Relaxed surfaces of ZnBe4Se5 (P21)

Miller indices refer to the conventional cell with roughly a = 6.4 Å, b = 12.2 Å, c = 9.8 Å, beta = 109.1°. A slab's termination, or an adsorbate's site, needn't be the most stable one. Unless it was free, the lattice is the bulk crystal's, which may come from another functional.

A (001) slab (32 Be, 40 Se and 8 Zn atoms), relaxed in r2SCAN+rVV10 with the first 32 atoms held:
80
Lattice="6.4098 0 0 0 12.151 0 0 0 30.75" pbc="T T F"
Be 3.233 0 12.514
Se 3.354 2.225 12.548
Be 3.244 6.075 12.521
Zn 1.076 3.035 12.553
Se 1.098 5.453 12.566
Be 5.348 9.102 12.583
Se 5.336 11.367 12.57
Se 3.276 8.301 12.672
Se 4.346 5.266 14.272
Se 2.097 11.358 14.262
Be 4.309 3.028 14.396
Be 6.408 6.103 14.385
Se 0.025 8.346 14.399
Be 2.142 9.116 14.411
Be 0.004 12.112 14.396
Se 6.369 2.19 14.521
Se 3.189 2.427 16.24
Se 0.922 5.265 16.238
Be 5.391 9.107 16.229
Zn 3.214 0.006 16.259
Be 1.028 3.031 16.283
Zn 3.205 6.082 16.252
Se 3.23 8.503 16.271
Se 5.497 11.341 16.273
Se 0.05 8.265 17.99
Be 0.011 0.028 18.127
Se 6.394 2.27 18.112
Be 4.277 3.04 18.1
Be 0.005 6.037 18.115
Be 2.11 9.103 18.116
Se 4.322 5.283 18.249
Se 2.073 11.342 18.24
Se 0.044 2.531 6.841
Se 4.043 5.258 6.886
Se 6.366 8.612 6.868
Se 2.357 11.367 6.918
Zn 0.281 0.248 7.369
Zn 6.105 6.322 7.353
Be 1.876 9.348 7.44
Be 4.541 3.266 7.461
Se 3.259 8.266 8.709
Be 3.199 0.004 8.811
Se 3.175 2.268 8.843
Be 1.036 3.052 8.769
Be 3.206 6.01 8.793
Be 5.339 9.118 8.781
Se 1.108 5.291 8.987
Se 5.268 11.35 8.982
Se 6.351 2.234 10.57
Be 6.375 0.002 10.743
Be 4.27 3.026 10.68
Se 4.273 5.297 10.678
Be 6.383 6.08 10.749
Se 6.259 8.309 10.686
Zn 2.136 9.106 10.706
Se 2.117 11.533 10.681
Se 3.152 2.24 19.865
Be 1.066 3.032 19.914
Zn 5.338 9.109 19.948
Be 3.177 0.011 19.969
Se 1.077 5.299 19.955
Be 3.186 6.072 19.987
Se 3.056 8.302 19.973
Se 5.324 11.535 19.954
Se 0.138 2.234 21.8
Se 4.325 5.441 21.83
Se 2.118 11.377 21.807
Be 0.006 12.144 21.837
Zn 4.246 3.013 21.929
Be 0.073 6.054 21.86
Se 0.071 8.304 21.948
Be 2.156 9.114 21.892
Be 3.446 0.183 23.239
Be 1.478 3.2 23.209
Be 2.96 6.348 23.23
Be 5.012 9.315 23.181
Se 5.341 11.389 23.632
Se 1.137 5.28 23.654
Se 3.154 8.42 23.756
Se 3.204 2.191 23.962

A (001) slab (32 Be, 40 Se and 8 Zn atoms), relaxed in r2SCAN+rVV10:
80
Lattice="6.4098 0 0 0 12.151 0 0 0 30.681" pbc="T T F"
Se 0.254 2.202 6.847
Se 4.255 5.482 6.891
Se 6.367 8.386 6.954
Se 2.146 11.318 7.021
Be 0.294 0.148 7.425
Zn 4.629 3.22 7.418
Be 6.154 6.312 7.416
Be 1.807 9.274 7.545
Se 1.138 5.251 8.679
Se 5.27 11.348 8.726
Be 1.07 2.985 8.759
Be 3.216 6.061 8.761
Be 5.349 9.107 8.791
Be 3.176 12.084 8.828
Se 3.222 8.31 8.88
Se 3.145 2.169 8.967
Se 6.389 2.409 10.67
Be 4.217 3.004 10.746
Se 4.116 5.243 10.672
Zn 6.409 6.054 10.698
Se 0.007 8.481 10.701
Be 2.175 9.08 10.719
Se 2.284 11.322 10.747
Zn 6.406 12.136 10.74
Be 1.062 3.015 12.538
Se 3.248 8.238 12.463
Be 3.204 0.003 12.595
Se 3.179 2.246 12.573
Be 3.207 6.009 12.557
Be 5.31 9.076 12.56
Se 1.113 5.258 12.691
Se 5.266 11.314 12.708
Se 6.34 2.201 14.282
Be 4.269 3.003 14.386
Se 4.284 5.267 14.388
Be 6.386 6.052 14.441
Se 6.265 8.276 14.412
Zn 2.132 9.086 14.431
Se 2.108 11.505 14.416
Be 6.373 12.126 14.454
Be 3.246 6.051 16.227
Be 3.233 12.128 16.24
Se 3.354 2.201 16.269
Zn 1.078 3.011 16.25
Se 1.101 5.43 16.265
Be 5.35 9.078 16.295
Se 5.335 11.342 16.293
Se 3.279 8.277 16.399
Se 4.353 5.238 17.973
Se 2.097 11.334 17.99
Be 4.31 3 18.121
Be 0.005 6.078 18.086
Se 0.031 8.321 18.108
Be 2.147 9.091 18.143
Be 0.002 12.085 18.124
Se 6.371 2.163 18.218
Se 0.926 5.247 19.934
Zn 3.214 6.061 19.941
Be 5.402 9.079 19.935
Se 3.202 2.406 19.98
Be 1.035 3.005 19.962
Se 3.23 8.485 20.011
Se 5.504 11.318 20.009
Zn 3.21 12.13 19.983
Se 0.065 8.245 21.714
Se 6.398 2.235 21.801
Be 4.27 3.032 21.89
Be 0.034 6.008 21.853
Be 2.139 9.061 21.922
Be 6.404 12.137 21.92
Se 4.35 5.273 21.955
Se 2.071 11.326 22.002
Be 1.402 3.198 23.136
Be 3.465 0.237 23.265
Be 2.916 6.223 23.256
Zn 4.99 9.295 23.263
Se 3.252 2.31 23.727
Se 1.064 5.243 23.66
Se 2.955 8.277 23.834
Se 5.364 11.557 23.79
